Relaxed point defects in Ba3BiIr2O9 (C2/c)

Each is one defect in a periodic cell, named by the atoms that it adds and removes. Nearby atoms may have rearranged, and its site needn't be the most stable one. Unless it was free, the lattice is the bulk crystal's, which may come from another functional.

One O vacancy (Ba18Bi6Ir12O53, net moment 0.5 μB), relaxed in r2SCAN:
89
Lattice="0 10.2124 0 -8.9817 -5.1062 -0.0086 -9.5774 -15.3185 14.7569" pbc="T T T"
Bi -3.012 5.062 0.005
O -1.224 3.991 1.048
O -4.276 -1.06 1.096
O -7.262 4.059 1.086
Ba -9.012 1.653 1.323
Ba -5.996 -3.446 1.402
O -5.81 1.734 1.395
Ba -3.027 1.656 1.356
O -2.815 6.82 1.439
O -8.743 -3.388 1.468
O -1.515 -0.956 1.451
O -7.49 -0.917 1.517
O -4.483 4.145 1.487
Ir -9.012 -1.728 2.471
Ir -3.025 -1.727 2.463
Ir -6.026 3.368 2.46
O -7.605 2.612 3.512
Ba -9.109 -5.164 3.607
O -4.577 -2.47 3.564
O -10.579 -2.387 3.556
O -6.186 -5.214 3.678
O -9.37 -0.17 3.702
O -3.189 -0.083 3.657
Ba -6.074 0.028 3.653
Ba -3.2 5.106 3.728
O -10.68 -7.494 3.848
O -7.655 -2.38 3.902
O -4.737 2.646 3.867
Ir -6.318 -6.84 4.92
Ir -3.277 -1.683 4.927
Ir -9.266 -1.751 4.966
O -7.87 -6.041 5.903
O -12.318 -8.424 6.025
Ba -9.336 -8.423 5.996
Ba -6.14 -3.518 5.981
Ba -12.42 -3.441 6.039
O -10.885 -1.103 5.964
O -4.827 -0.979 5.954
O -6.469 1.708 5.998
O -11.014 -5.974 6.227
O -5.094 -6.101 6.283
O -8.494 -2.191 6.535
Bi -12.243 -10.274 7.392
Bi -9.277 -5.09 7.411
Bi -6.343 -0.064 7.424
O -10.478 -9.323 8.433
O -13.666 -4.276 8.431
O -9.192 -6.825 8.633
O -7.53 -4.259 8.56
O -12.279 -12.06 8.742
Ba -12.309 -6.834 8.727
O -13.752 -9.258 8.847
O -7.749 -9.273 8.826
Ba -6.314 -6.825 8.775
O -10.837 -4.212 8.795
O -6.187 -1.786 8.834
Ba -9.413 -1.739 9.036
Ir -9.31 -8.517 9.811
Ir -12.375 -3.493 9.831
Ir -15.286 -8.562 9.87
O -13.926 -12.982 10.914
O -10.886 -7.79 10.868
O -9.427 -10.143 11.03
O -7.902 -2.764 10.961
Ba -15.455 -15.382 11.085
Ba -12.466 -10.269 11.08
O -15.358 -10.171 11.098
Ba -9.48 -5.207 11.078
O -12.463 -5.106 11.087
O -11.063 -12.911 11.154
O -8.054 -7.698 11.202
O -14.007 -7.825 11.267
Ir -12.596 -13.672 12.29
Ir -15.565 -8.568 12.33
Ir -9.59 -8.52 12.272
O -14.096 -14.45 13.321
O -12.778 -12.003 13.329
Ba -9.607 -11.929 13.348
O -17.096 -9.359 13.29
O -11.095 -9.342 13.28
O -15.801 -17.144 13.388
Ba -15.579 -11.949 13.362
O -9.799 -6.884 13.369
Ba -12.574 -6.83 13.384
O -17.33 -14.345 13.628
O -11.339 -14.321 13.654
O -14.33 -9.248 13.714
Bi -15.596 -15.361 14.748
Bi -9.582 -5.135 14.746
